Relaxed surfaces of W2Ti3Si3C (P63/mcm)

Miller indices refer to the conventional cell with roughly a = 7.4 Å, c = 5.2 Å. A slab's termination, or an adsorbate's site, needn't be the most stable one. Unless it was free, the lattice is the bulk crystal's, which may come from another functional.

A (0001) slab (8 C, 24 Si, 24 Ti and 16 W atoms), relaxed in r2SCAN:
72
Lattice="7.377 0 0 0 12.7774 0 0 0 25.0933" pbc="T T F"
W 7.373 4.275 7.622
W 3.691 10.627 7.623
C 0.036 0.004 8.262
Si 2.251 3.844 8.511
Si 6.65 6.446 8.481
Si 2.174 8.895 8.482
Si 5.908 10.09 8.507
Si 3.019 0.023 8.567
Si 5.814 2.632 8.553
Ti 0.882 1.684 8.831
Ti 0.991 11.156 8.815
Ti 5.536 12.716 8.811
Ti 4.613 4.847 8.962
Ti 1.828 6.371 8.963
Ti 4.578 7.962 8.957
W 3.675 2.15 9.773
W 0.007 8.493 9.801
C 0.014 12.772 9.804
C 3.677 6.396 9.92
W 7.376 4.304 10.035
W 3.692 10.599 10.024
Ti 1.709 0.003 11.242
Ti 6.513 1.483 11.244
Ti 6.522 11.291 11.238
Si 4.355 12.771 11.231
Si 1.5 2.62 11.271
Si 5.197 3.786 11.302
Ti 2.832 4.904 11.312
Si 0.683 6.393 11.338
Ti 5.407 6.39 11.312
Ti 2.827 7.873 11.314
Si 5.199 8.984 11.305
Si 1.503 10.162 11.262
W 3.691 2.121 12.412
W 7.376 8.527 12.444
C 7.367 12.775 12.503
C 3.699 6.391 12.59
W 3.689 10.639 12.65
W 7.375 4.268 12.681
Ti 5.658 -0.001 13.781
Ti 0.857 1.485 13.781
Si 5.869 2.603 13.791
Si 2.189 3.769 13.822
Ti 4.553 4.906 13.849
Si 2.185 9.004 13.831
Si 5.866 10.182 13.788
Ti 0.861 11.293 13.779
Si 3.005 12.773 13.755
Ti 1.98 6.386 13.851
Si 6.71 6.395 13.862
Ti 4.544 7.875 13.855
W 3.689 2.085 15.058
W 7.373 8.567 15.07
C 0.012 12.77 15.173
W 0.013 4.238 15.32
C 3.674 6.394 15.289
W 3.681 10.673 15.293
Ti 1.86 0.017 16.13
Ti 6.452 1.542 16.131
Ti 6.487 11.204 16.137
Ti 2.807 4.704 16.262
Ti 5.53 6.45 16.282
Ti 2.697 8.01 16.279
Si 5.251 3.756 16.54
Si 0.67 6.366 16.526
Si 1.438 2.545 16.582
Si 5.157 9.076 16.586
Si 1.514 10.271 16.612
Si 4.416 12.721 16.613
C 3.653 6.385 16.831
W 3.692 2.113 17.471
W 7.375 8.539 17.471

A (11-22) slab (10 C, 30 Si, 30 Ti and 20 W atoms), relaxed in r2SCAN:
90
Lattice="9.0121 0 0 0 12.7774 0 0 0 24.5414" pbc="T T F"
Si 0.488 0 7.517
C 6.105 0 7.847
Ti 4.762 1.521 7.796
Si 8.548 3.776 7.788
Si 8.548 9.001 7.788
Ti 4.762 11.256 7.796
Si 3.496 3.759 8.036
C 1.496 6.389 8.027
Si 3.496 9.018 8.036
W 1.487 2.188 8.087
W 6.029 4.167 8.091
W 6.029 8.611 8.091
W 1.487 10.589 8.087
Ti 3.589 6.389 8.223
Ti 8.552 6.389 8.151
Si 2.8 0 8.415
Ti 7.519 1.459 8.669
Ti 7.519 11.319 8.669
Si 6.132 6.389 9.269
Ti 1.599 4.893 9.525
Ti 1.599 7.885 9.525
Si 5.592 2.575 10.005
Si 5.592 10.202 10.005
Ti 5.401 0 10.136
C 7.54 0 10.149
W 3.014 2.112 10.13
W 7.485 4.279 10.145
C 3.034 6.389 10.145
W 7.485 8.498 10.145
W 3.014 10.666 10.13
Ti 0.735 0 10.265
Si 0.455 2.613 10.335
Si 0.455 10.164 10.335
Ti 4.496 4.91 10.758
Si 8.87 6.389 10.833
Ti 4.496 7.867 10.758
Si 3.193 0 11.592
Ti 7.579 1.478 11.716
Ti 7.579 11.299 11.716
Si 2.527 3.799 12.041
Si 2.527 8.979 12.041
Ti 2.367 6.389 12.193
C 0 0 12.271
W 4.506 2.141 12.271
W 0 4.258 12.271
C 4.506 6.389 12.271
Ti 6.645 6.389 12.349
W 0 8.519 12.271
W 4.506 10.637 12.271
Si 6.485 3.799 12.5
Si 6.485 8.979 12.5
Ti 1.433 1.478 12.826
Ti 1.433 11.299 12.826
Si 5.819 0 12.95
Si 0.142 6.389 13.709
Ti 4.516 4.91 13.784
Ti 4.516 7.867 13.784
Si 8.557 2.613 14.206
Si 8.557 10.164 14.206
Ti 8.277 0 14.276
C 1.472 0 14.392
Ti 3.611 0 14.405
W 5.998 2.112 14.411
W 1.527 4.279 14.397
C 5.979 6.389 14.396
W 1.527 8.498 14.397
W 5.998 10.666 14.411
Si 3.42 2.575 14.536
Si 3.42 10.202 14.536
Ti 7.413 4.893 15.017
Ti 7.413 7.885 15.017
Si 2.881 6.389 15.272
Ti 1.493 1.459 15.873
Ti 1.493 11.319 15.873
Si 6.212 0 16.126
Ti 5.423 6.389 16.319
Ti 0.46 6.389 16.39
W 7.525 2.188 16.454
Si 5.516 3.759 16.505
W 2.983 4.167 16.451
C 7.516 6.389 16.515
W 2.983 8.611 16.451
Si 5.516 9.018 16.505
W 7.525 10.589 16.454
C 2.907 0 16.695
Ti 4.25 1.521 16.746
Ti 4.25 11.256 16.746
Si 0.464 3.776 16.753
Si 0.464 9.001 16.753
Si 8.524 0 17.024

A (11-20) slab (6 C, 18 Si, 18 Ti and 12 W atoms), relaxed in r2SCAN:
54
Lattice="5.1767 0 0 0 12.7774 0 0 0 25.5108" pbc="T T F"
Ti 3.883 0 7.553
Si 3.883 2.574 7.576
Si 3.883 10.203 7.576
Ti 1.294 1.601 8.286
Ti 1.294 11.176 8.286
Si 3.883 6.389 8.45
C 0.034 0 9.02
C 2.554 0 9.02
W 0.013 4.204 9.079
W 2.576 4.204 9.079
W 0.013 8.574 9.079
W 2.576 8.574 9.079
Si 1.294 6.389 9.407
Ti 3.883 1.464 9.99
Ti 3.883 11.314 9.99
Si 1.294 2.586 10.581
Si 1.294 10.192 10.581
Ti 1.294 0 10.743
Ti 3.883 6.389 11.089
Si 3.883 3.821 11.241
Si 3.883 8.957 11.241
Ti 1.294 4.915 11.865
Ti 1.294 7.862 11.865
Si 3.883 0 12.083
W 0 2.143 12.755
W 2.588 2.143 12.755
C 0 6.389 12.755
C 2.588 6.389 12.755
W 0 10.635 12.755
W 2.588 10.635 12.755
Si 1.294 0 13.428
Ti 3.883 4.915 13.645
Ti 3.883 7.862 13.645
Si 1.294 3.821 14.27
Si 1.294 8.957 14.27
Ti 1.294 6.389 14.421
Ti 3.883 0 14.767
Si 3.883 2.586 14.93
Si 3.883 10.192 14.93
Ti 1.294 1.464 15.521
Ti 1.294 11.314 15.521
Si 3.883 6.389 16.104
W 2.601 4.204 16.432
W 5.164 4.204 16.432
W 2.601 8.574 16.432
W 5.164 8.574 16.432
C 2.622 0 16.491
C 5.143 0 16.491
Si 1.294 6.389 17.061
Ti 3.883 1.601 17.225
Ti 3.883 11.176 17.225
Si 1.294 2.574 17.935
Si 1.294 10.203 17.935
Ti 1.294 0 17.958

A (10-10) slab (4 C, 12 Si, 12 Ti and 8 W atoms), relaxed in r2SCAN:
36
Lattice="5.1767 0 0 0 7.377 0 0 0 26.323" pbc="T T F"
Si 3.883 1.591 7.337
Si 1.294 5.786 7.337
W 0 3.689 7.92
W 2.588 3.689 7.92
Ti 1.294 0.887 8.424
Ti 3.883 6.49 8.424
C 0 0 9.91
C 2.588 0 9.91
Ti 3.883 1.689 9.988
Si 1.294 2.994 9.97
Si 3.883 4.383 9.97
Ti 1.294 5.688 9.988
Ti 1.294 0.841 11.415
Ti 3.883 6.536 11.415
W 0 3.689 12.099
W 2.588 3.689 12.099
Si 3.883 1.499 12.567
Si 1.294 5.878 12.567
Si 1.294 2.189 13.756
Si 3.883 5.188 13.756
W 0 0 14.224
W 2.588 0 14.224
Ti 3.883 2.847 14.908
Ti 1.294 4.53 14.908
Ti 1.294 1.999 16.335
Ti 3.883 5.378 16.335
Si 3.883 0.694 16.353
C 0 3.689 16.413
C 2.588 3.689 16.413
Si 1.294 6.683 16.353
Ti 3.883 2.801 17.899
Ti 1.294 4.576 17.899
W 0 0 18.403
W 2.588 0 18.403
Si 1.294 2.098 18.986
Si 3.883 5.279 18.986

A (21-30) slab (10 C, 30 Si, 30 Ti and 20 W atoms), relaxed in r2SCAN:
90
Lattice="5.1767 0 0 0 19.5178 0 0 0 28.3253" pbc="T T F"
Si 3.883 2.299 7.387
Ti 3.883 19.263 7.876
Ti 1.294 1.435 8.305
Si 3.883 16.745 8.38
W 0.005 4.134 8.629
W 2.583 4.134 8.629
Si 1.294 6.314 8.73
Ti 1.294 17.824 8.907
C 0.032 0.015 9.322
C 2.556 0.015 9.322
Si 3.883 9.273 9.772
Si 3.883 13.165 9.924
Ti 3.883 1.625 10.003
Ti 3.883 6.617 9.986
W 0.012 15.425 10.164
W 2.577 15.425 10.164
Si 1.294 2.841 10.377
Ti 1.294 8.305 10.548
Ti 3.883 18.271 10.548
Si 3.883 4.139 10.793
W 0.009 11.124 10.916
W 2.58 11.124 10.916
Si 1.294 13.336 10.886
Ti 1.294 0.336 11.023
Ti 1.294 5.364 11.2
Si 1.294 17.289 11.353
C 0.001 6.98 11.67
C 2.588 6.98 11.67
Si 3.883 16.202 12.222
Si 3.883 0.566 12.342
Ti 3.883 8.549 12.28
Ti 3.883 13.645 12.52
W 2.59 2.785 12.588
W 5.175 2.785 12.588
Si 1.294 9.794 12.668
Ti 3.883 5.696 12.833
Ti 1.294 15.223 13.028
Si 3.883 11.129 13.114
Ti 1.294 7.291 13.356
W 0 18.118 13.419
W 2.588 18.118 13.419
Ti 1.294 12.325 13.551
Si 1.294 0.827 13.672
Si 1.294 4.708 13.701
C 0 13.941 14.163
C 2.588 13.941 14.163
Si 3.883 3.656 14.625
Si 3.883 7.538 14.653
Ti 3.883 15.558 14.775
W 0 9.764 14.906
W 2.588 9.764 14.906
Ti 3.883 1.073 14.969
Si 1.294 16.753 15.211
Ti 3.883 12.659 15.297
Ti 1.294 2.668 15.493
W 0.002 5.58 15.737
W 2.586 5.58 15.737
Si 3.883 18.089 15.657
Ti 1.294 14.237 15.805
Si 1.294 7.798 15.983
Ti 1.294 19.333 16.045
Si 1.294 11.68 16.103
C 2.589 1.385 16.655
C 5.176 1.385 16.655
Si 3.883 10.594 16.972
Ti 3.883 3.001 17.125
Ti 3.883 8.029 17.302
Si 3.883 14.546 17.439
W 2.597 16.758 17.409
W 5.168 16.758 17.409
Si 1.294 4.226 17.532
Ti 3.883 0.06 17.777
Ti 1.294 9.612 17.778
Si 3.883 5.523 17.948
W 2.6 12.457 18.161
W 5.165 12.457 18.161
Ti 1.294 1.748 18.339
Ti 1.294 6.739 18.322
Si 1.294 14.717 18.401
Si 1.294 18.61 18.553
C 2.62 8.35 19.003
C 5.145 8.35 19.003
Ti 3.883 10.059 19.419
Si 3.883 2.05 19.595
W 2.593 4.231 19.696
W 5.172 4.231 19.696
Si 1.294 11.138 19.945
Ti 3.883 6.93 20.02
Ti 1.294 8.619 20.449
Si 1.294 6.066 20.938

A (31-40) slab (12 C, 36 Si, 36 Ti and 24 W atoms), relaxed in r2SCAN:
108
Lattice="5.1767 0 0 0 26.5982 0 0 0 27.9214" pbc="T T F"
Si 3.883 2.154 7.364
Ti 3.883 26.239 8.059
Ti 1.294 1.367 8.348
W 0.006 4.094 8.447
W 2.583 4.094 8.447
Si 1.294 6.279 8.372
Si 3.883 23.762 8.781
Si 3.883 9.37 9.145
Ti 1.294 24.889 9.203
C 0.033 0.032 9.477
C 2.555 0.032 9.477
Ti 3.883 6.69 9.598
Ti 3.883 1.701 10.02
Ti 1.294 8.413 10.022
W 0.001 11.251 10.234
W 2.588 11.251 10.234
Si 1.294 13.424 10.206
Si 1.294 2.947 10.294
Si 3.883 4.282 10.601
Si 3.883 20.3 10.675
W 0.012 22.576 10.662
W 2.576 22.576 10.662
Ti 3.883 25.481 10.8
Ti 1.294 5.536 10.912
Si 3.883 16.413 10.978
Ti 1.294 0.493 11.145
C 2.59 7.188 11.245
C 5.175 7.188 11.245
Ti 3.883 13.84 11.439
Si 1.294 20.562 11.586
Ti 3.883 8.809 11.737
Si 1.294 24.543 11.68
Ti 1.294 15.558 11.845
W 0.01 18.373 11.898
W 2.578 18.373 11.898
Si 1.294 10.067 12.038
Si 3.883 0.85 12.436
Si 3.883 11.429 12.391
W 2.59 3.081 12.502
W 5.175 3.081 12.502
Ti 3.883 6.004 12.512
Si 3.883 23.545 12.626
Ti 1.294 12.67 12.745
Ti 1.294 7.632 12.901
C 2.596 14.334 13.102
C 5.169 14.334 13.102
Ti 3.883 21.023 13.209
Si 1.294 5.09 13.458
Ti 1.294 22.644 13.55
Ti 3.883 15.968 13.578
Si 1.294 1.216 13.74
W 2.589 25.571 13.651
W 5.176 25.571 13.651
Si 1.294 17.23 13.836
Si 3.883 18.576 14.086
Si 3.883 7.991 14.181
W 0.001 10.234 14.271
W 2.587 10.234 14.271
Ti 1.294 19.837 14.344
Ti 3.883 13.161 14.371
Si 3.883 4.117 14.464
Ti 1.294 14.782 14.712
C 0.007 21.471 14.82
C 2.581 21.471 14.82
Ti 3.883 1.575 15.02
Ti 3.883 23.136 15.176
Si 1.294 12.261 15.295
Ti 1.294 3.203 15.409
W 0.001 6.126 15.419
W 2.587 6.126 15.419
Si 1.294 8.357 15.486
Si 1.294 24.376 15.53
Si 3.883 25.738 15.884
W 2.599 17.432 16.023
W 5.166 17.432 16.023
Ti 3.883 20.247 16.077
Ti 1.294 0.399 16.184
Si 3.883 11.262 16.241
Si 3.883 15.243 16.335
Ti 1.294 21.966 16.483
C 0.002 2.019 16.676
C 2.586 2.019 16.676
Ti 3.883 8.714 16.777
Si 1.294 19.392 16.944
Ti 3.883 3.671 17.01
Ti 1.294 10.325 17.122
Si 1.294 15.506 17.247
Si 1.294 4.925 17.321
W 2.601 13.229 17.26
W 5.164 13.229 17.26
Si 3.883 6.26 17.627
Si 3.883 22.381 17.715
W 2.589 24.554 17.687
W 5.176 24.554 17.687
Ti 3.883 0.794 17.9
Ti 1.294 7.506 17.901
Ti 1.294 2.517 18.323
C 2.621 9.175 18.445
C 5.144 9.175 18.445
Ti 3.883 10.916 18.718
Si 1.294 26.436 18.777
Si 1.294 12.043 19.141
Si 3.883 2.928 19.549
W 2.594 5.113 19.474
W 5.171 5.113 19.474
Ti 3.883 7.84 19.574
Ti 1.294 9.566 19.862
Si 1.294 7.053 20.557

A (10-11) slab (6 C, 18 Si, 18 Ti and 12 W atoms), relaxed in r2SCAN with the first 20 atoms held:
54
Lattice="7.377 0 0 3.6885 8.2227 0 0 0 26.2569" pbc="T T F"
Ti 0.848 0.327 10.843
W 3.689 1.655 11.433
Si 5.188 3.761 11.392
Si 6.687 7.408 11.768
Ti 9.369 7.408 11.768
Si 1.499 2.833 12.144
W 7.377 4.939 12.103
Ti 4.537 6.266 12.693
C 0 0 12.774
Ti 6.529 1.957 12.854
W 3.689 3.284 13.444
Si 9.566 5.39 13.403
Ti 1.697 0.815 13.779
Si 4.378 0.815 13.779
W 7.377 6.568 14.114
Si 5.878 4.462 14.155
Ti 10.217 7.896 14.704
C 7.377 1.63 14.785
Ti 8.225 3.586 14.865
Si 5.188 7.02 15.414
Si 5.169 0.444 7.344
W 7.479 6.624 7.531
Si 6.683 4.194 7.707
Ti 9.249 4.296 8.021
W 7.221 1.684 8.067
Si 5.223 7.969 8.094
C 3.678 4.914 8.595
Ti 4.571 3.06 8.863
Ti 10.219 6.905 8.89
Si 2.191 2.035 9.153
W 7.394 8.204 9.441
Ti 5.36 5.758 9.654
Si 8.074 5.778 9.818
Si 5.879 1.17 10.117
W 7.384 3.269 10.079
Ti 2.822 4.631 10.739
C 3.711 6.558 10.744
W 3.694 4.947 15.464
Ti 5.657 2.393 15.754
Si 2.993 2.473 15.81
W 3.719 0.006 16.138
Si 8.859 6.054 16.12
Ti 0.885 1.222 16.669
C 7.358 3.231 16.774
Ti 6.478 5.214 16.898
W 3.637 6.57 17.455
Ti 9.101 4.022 17.645
Si 5.904 0.461 17.712
Si 4.329 4.068 17.883
W 3.639 1.572 18.066
Si 5.863 7.665 18.176
Ti 6.591 3.023 18.566
Ti 8.237 6.64 18.603
C 7.616 4.783 18.851

A (21-32) slab (12 C, 36 Si, 36 Ti and 24 W atoms), relaxed in r2SCAN:
108
Lattice="9.0121 0 0 3.065 15.3325 0 0 0 24.7453" pbc="T T F"
Si 7.374 7.158 7.384
Si 4.922 4.23 7.508
W 7.419 4.609 7.51
Ti 9.202 9.046 7.737
Si 2.387 10.725 7.652
C 8.975 0.078 7.782
Si 0.936 4.403 7.82
W 9.422 12.134 7.812
Ti 2.922 13.324 7.809
C 1.611 7.604 7.97
Ti 6.865 0.033 8.2
Ti 1.974 0.147 8.162
Si 7.085 11.244 8.273
W 2.987 2.954 8.508
Ti 2.893 6.162 8.453
Si 4.713 8.05 8.529
Ti 8.908 2.1 8.557
W 4.656 10.538 8.596
Si 4.331 0.838 8.97
Si 5.164 13.032 8.953
W 6.011 5.909 9.116
W 7.651 13.623 9.127
Ti 9.123 6.705 9.243
Ti 6.047 2.772 9.449
Ti 2.225 8.802 9.622
C 7.506 1.182 9.747
C 9.087 8.846 9.709
Si 10.079 13.401 9.735
Ti 6.898 8.901 9.795
Si 8.021 4.379 9.907
Si 4.073 4.6 10.205
Ti 8.992 10.969 10.198
W 3.051 11.788 10.176
Ti 3.007 15 10.18
Si 1.684 1.574 10.303
W 1.568 4.102 10.316
W 4.54 7.071 10.941
Si 4.397 9.646 10.923
W 6.087 14.747 10.876
Si 2.002 6.573 11.01
Ti 6.031 0.288 11.068
Ti 6.123 11.591 11.084
Si 7.101 6.762 11.293
C 6.008 2.333 11.518
Ti 8.151 2.311 11.489
C 7.546 10.007 11.451
Ti 3.871 2.411 11.614
Si 8.074 13.23 11.625
Ti 9.01 8.469 11.815
Si 4.149 13.405 11.915
Ti 5.986 4.422 11.967
Si 10.782 10.382 11.981
W 9.066 5.263 12.085
W 10.614 12.956 12.105
W 1.509 0.566 12.64
W 3.057 8.259 12.66
Si 7.974 0.117 12.83
Si 1.341 3.14 12.765
Ti 6.137 9.1 12.778
Ti 3.113 5.053 12.931
Si 4.049 0.292 13.12
Ti 8.252 11.111 13.131
C 6.115 11.189 13.227
C 4.577 3.515 13.294
Ti 3.972 11.211 13.256
Si 5.022 6.759 13.453
Ti 6 1.931 13.662
Si 10.121 6.948 13.735
Ti 6.092 13.233 13.678
Si 7.726 3.876 13.823
W 7.583 6.451 13.804
W 9.101 14.107 13.87
W 10.555 9.42 14.429
Si 10.439 11.948 14.442
Ti 3.131 2.553 14.547
Si 8.05 8.921 14.54
W 9.072 1.734 14.57
Ti 3.168 13.854 14.565
Si 4.102 9.143 14.839
Si 2.044 0.121 15.01
Ti 5.224 4.621 14.95
C 3.036 4.676 15.036
C 4.617 12.34 14.998
Ti 9.898 4.72 15.123
Ti 6.076 10.75 15.297
Ti 3 6.816 15.502
W 6.112 7.613 15.629
W 7.537 15.231 15.618
Si 6.959 0.489 15.792
Si 7.792 12.684 15.776
W 7.467 2.983 16.149
Si 7.41 5.471 16.216
W 9.136 10.568 16.238
Ti 3.215 11.421 16.189
Ti 9.23 7.359 16.292
Si 5.037 2.278 16.472
Ti 5.258 13.489 16.545
Ti 10.149 13.375 16.583
C 1.499 5.918 16.776
Ti 0.189 0.198 16.936
W 2.701 1.388 16.933
Si 2.175 9.119 16.925
Ti 2.921 4.476 17.008
C 3.148 13.444 16.963
Si 0.724 2.797 17.094
W 4.704 8.913 17.236
Si 7.201 9.291 17.237
Si 4.749 6.364 17.362
